Relaxed structures: Cmc21 Rb2S3(110) on Fm-3m BaS(100)

3 cells of Rb2S3(110) on 7 of BaS(100), with [1-12] along [01-3]; the film is strained by +1.7% and −4.1% in the plane and +0.9% along its normal. The learned potential PET-MAD placed the film on the substrate, for up to three pairs of terminations. DFT then relaxed up to 6 Å on each side of the interface, with the rest of the substrate held and the rest of the film rigid, and the same atoms of each slab alone.

The interface (42 Ba, 36 Rb and 96 S atoms), relaxed in r2SCAN+rVV10:
174
Lattice="4.517 9.034 0 -13.551 4.517 0 0 0 50.4" pbc="T T F"
S 0.002 0.002 7.177
Ba -6.772 2.259 7.171
Ba -2.255 2.259 7.171
S -9.032 4.519 7.177
S -4.515 4.519 7.177
S 0.002 4.519 7.177
Ba -11.289 6.776 7.171
Ba -6.772 6.776 7.171
Ba -2.255 6.776 7.171
Ba 2.262 6.776 7.171
S -9.032 9.036 7.177
S -4.515 9.036 7.177
S 0.002 9.036 7.177
Ba -6.772 11.293 7.171
S -6.774 2.264 10.303
S -2.257 2.264 10.303
Ba -13.547 4.521 10.311
Ba -9.03 4.521 10.311
Ba -4.513 4.521 10.311
Ba 0.004 4.521 10.311
S -11.291 6.781 10.303
S -6.774 6.781 10.303
S -2.257 6.781 10.303
S 2.26 6.781 10.303
Ba -9.03 9.038 10.311
Ba -4.513 9.038 10.311
Ba 0.004 9.038 10.311
S -6.774 11.298 10.303
S 0 0 13.52
Ba -6.776 2.258 13.52
Ba -2.259 2.259 13.52
S -9.034 4.517 13.52
S -4.517 4.517 13.52
S 0 4.517 13.52
Ba -11.292 6.776 13.52
Ba -6.776 6.776 13.52
Ba -2.259 6.775 13.52
Ba 2.258 6.775 13.52
S -9.034 9.034 13.52
S -4.517 9.034 13.52
S 0 9.034 13.52
Ba -6.776 11.293 13.52
Ba 0 0 16.714
S -6.776 2.258 16.714
S -2.259 2.259 16.714
Ba -9.034 4.517 16.714
Ba -4.517 4.517 16.714
Ba 0 4.517 16.714
S -11.292 6.776 16.714
S -6.776 6.776 16.714
S -2.259 6.775 16.714
S 2.258 6.775 16.714
Ba -9.034 9.034 16.714
Ba -4.517 9.034 16.714
Ba 0 9.034 16.714
S -6.776 11.293 16.714
S -0.001 0.006 19.869
Ba -2.238 2.304 19.92
S -9.031 4.504 19.915
Ba -11.293 6.779 19.895
Ba 2.239 6.792 19.879
S -9.044 9.033 19.907
S -4.539 9.005 19.916
S 0.008 9.057 19.921
Ba -6.767 11.279 19.858
Ba -2.263 11.283 19.918
S -4.512 4.513 20.021
S 0.016 4.538 19.971
Ba -6.778 6.744 19.958
Ba -2.264 6.773 20.005
Ba -13.494 4.497 22.922
Ba -9.044 4.419 23.038
S -11.199 6.702 23.021
S 2.26 6.891 23.022
Ba -9.134 9.11 22.967
Ba 0.054 9.126 23.012
S -2.316 11.22 23.048
S -6.858 11.289 22.957
S -2.117 2.271 23.087
Ba -4.66 9.027 23.073
Ba 0.096 4.588 23.212
S -6.868 6.723 23.2
Ba -4.501 4.443 23.269
S -2.251 6.86 23.261
S -4.093 2.407 25.939
S 1.804 3.713 25.906
Rb -2.205 9.38 26.076
Rb -8.227 7.675 26.194
S -5.339 9.489 26.203
Rb -0.946 1.988 26.252
S -6.894 10.445 27.194
S -5.533 3.088 27.299
S 0.582 4.693 27.307
Rb -11.219 5.312 27.737
Rb 0.885 8.239 27.703
Rb -5.125 6.635 27.837
S 4.091 8.227 28.122
S -7.993 5.136 28.231
S -1.927 6.754 28.288
S 0.408 3.406 28.948
S -7.149 9.331 28.941
S -1.056 10.814 28.925
Rb -2.852 3.581 29.095
Rb -10.35 9.587 29.064
Rb -4.322 11.008 29.067
S 3.209 9.276 29.705
S -8.893 6.211 29.783
S -2.862 7.758 29.862
S -9.996 4.785 30.842
S 2.117 7.854 30.787
S -3.932 6.281 30.899
Rb -6.634 4.262 31.198
Rb -0.573 5.81 31.206
Rb -8.123 11.817 31.16
Rb -12.362 6.857 31.975
Rb -6.339 8.363 31.975
Rb -0.316 9.868 31.975
S -2.048 2.82 32.239
S -9.576 8.842 32.239
S -3.554 10.348 32.239
S -3.624 3.627 33.341
S 2.398 5.133 33.341
S -5.13 11.156 33.341
Rb -9.434 5.85 33.942
Rb -3.411 7.356 33.942
Rb 2.611 8.861 33.942
S -12.202 4.199 34.256
S -6.179 5.705 34.256
S -0.156 7.21 34.256
S -3.924 2.344 34.956
S -11.452 8.367 34.956
S -5.429 9.873 34.956
Rb -7.106 2.49 35.253
Rb -1.083 3.996 35.253
Rb -8.611 10.019 35.253
S -13.049 5.202 35.874
S -7.026 6.708 35.874
S -1.003 8.214 35.874
S -8.107 5.28 36.953
S -2.085 6.786 36.953
S 3.938 8.292 36.953
Rb -4.789 4.765 37.254
Rb 1.234 6.271 37.254
Rb -6.294 12.293 37.254
Rb -2.922 1.312 38.085
Rb -10.45 7.335 38.085
Rb -4.427 8.841 38.085
S -0.18 3.282 38.346
S -7.708 9.305 38.346
S -1.686 10.81 38.346
S -7.77 2.617 39.446
S -1.747 4.123 39.446
S -9.276 10.145 39.446
Rb -0.101 0.268 40.133
Rb -7.629 6.291 40.133
Rb -1.607 7.796 40.133
S -10.418 4.646 40.306
S -4.396 6.152 40.306
S 1.627 7.658 40.306
S -2.005 2.879 41.104
S -9.533 8.902 41.104
S -3.511 10.408 41.104
Rb -5.176 2.865 41.35
Rb 0.847 4.371 41.35
Rb -6.682 10.394 41.35
S -11.213 5.585 41.992
S -5.19 7.091 41.992
S 0.832 8.597 41.992
Rb -8.789 3.945 43.2
S -12.029 4.114 43.206
Rb -2.766 5.45 43.2
S -6.006 5.62 43.206
Rb 3.256 6.956 43.2
S 0.016 7.126 43.206

The strained slab of Cmc21 Rb2S3(110) alone (36 Rb and 54 S atoms), relaxed in r2SCAN+rVV10:
90
Lattice="4.517 9.034 0 -13.551 4.517 0 0 0 30.72" pbc="T T F"
Rb -0.852 1.925 6.825
S -4.069 2.085 6.758
Rb -8.38 7.948 6.826
S -11.597 8.105 6.758
Rb -2.357 9.453 6.826
S -5.574 9.613 6.758
S -5.441 3.024 8.003
S 0.582 4.529 8.003
S -6.946 10.552 8.003
Rb -11.254 5.241 8.597
Rb -5.231 6.748 8.597
Rb 0.791 8.255 8.597
S -8.042 5.229 8.924
S -2.02 6.735 8.924
S 4.002 8.241 8.923
S 0.366 3.326 9.7
S -7.163 9.35 9.7
S -1.14 10.856 9.701
Rb -2.865 3.531 9.842
Rb -10.394 9.554 9.842
Rb -4.371 11.06 9.842
S -8.898 6.252 10.537
S -2.875 7.758 10.537
S 3.148 9.264 10.537
S -9.961 4.803 11.615
S -3.938 6.309 11.614
S 2.085 7.815 11.615
Rb -6.643 4.294 11.942
Rb -0.62 5.8 11.942
Rb -8.148 11.823 11.942
Rb 1.159 2.348 12.749
Rb -6.369 8.37 12.749
Rb -0.346 9.876 12.749
S -2.078 2.827 13.013
S -9.606 8.85 13.013
S -3.583 10.355 13.013
S -3.654 3.635 14.114
S 2.368 5.141 14.114
S -5.16 11.163 14.114
Rb -9.464 5.857 14.716
Rb -3.441 7.363 14.716
Rb 2.582 8.869 14.716
S -12.232 4.206 15.029
S -6.209 5.712 15.029
S -0.186 7.218 15.029
S -3.954 2.352 15.73
S -11.482 8.374 15.73
S -5.459 9.88 15.73
Rb -7.136 2.498 16.027
Rb -1.113 4.004 16.027
Rb -8.641 10.026 16.027
S -13.079 5.21 16.648
S -7.056 6.716 16.648
S -1.033 8.221 16.648
S -8.137 5.288 17.726
S -2.115 6.794 17.726
S 3.908 8.299 17.726
Rb -4.818 4.772 18.028
Rb 1.204 6.278 18.028
Rb -6.324 12.301 18.028
Rb -2.952 1.32 18.859
Rb -10.48 7.343 18.859
Rb -4.457 8.848 18.859
S -0.21 3.29 19.12
S -7.738 9.312 19.12
S -1.716 10.818 19.12
S -7.8 2.625 20.219
S -1.777 4.13 20.219
S -9.305 10.153 20.219
Rb -0.131 0.276 20.907
Rb -7.659 6.298 20.907
Rb -1.636 7.804 20.907
S -10.448 4.654 21.08
S -4.426 6.16 21.08
S 1.597 7.665 21.08
S -2.035 2.887 21.878
S -9.563 8.909 21.878
S -3.54 10.415 21.878
Rb -5.206 2.873 22.124
Rb 0.817 4.379 22.124
Rb -6.712 10.402 22.124
S -11.243 5.593 22.766
S -5.22 7.098 22.766
S 0.803 8.604 22.766
Rb -8.819 3.952 23.974
S -12.059 4.122 23.98
Rb -2.796 5.458 23.974
S -6.036 5.628 23.98
Rb 3.227 6.964 23.974
S -0.014 7.133 23.98
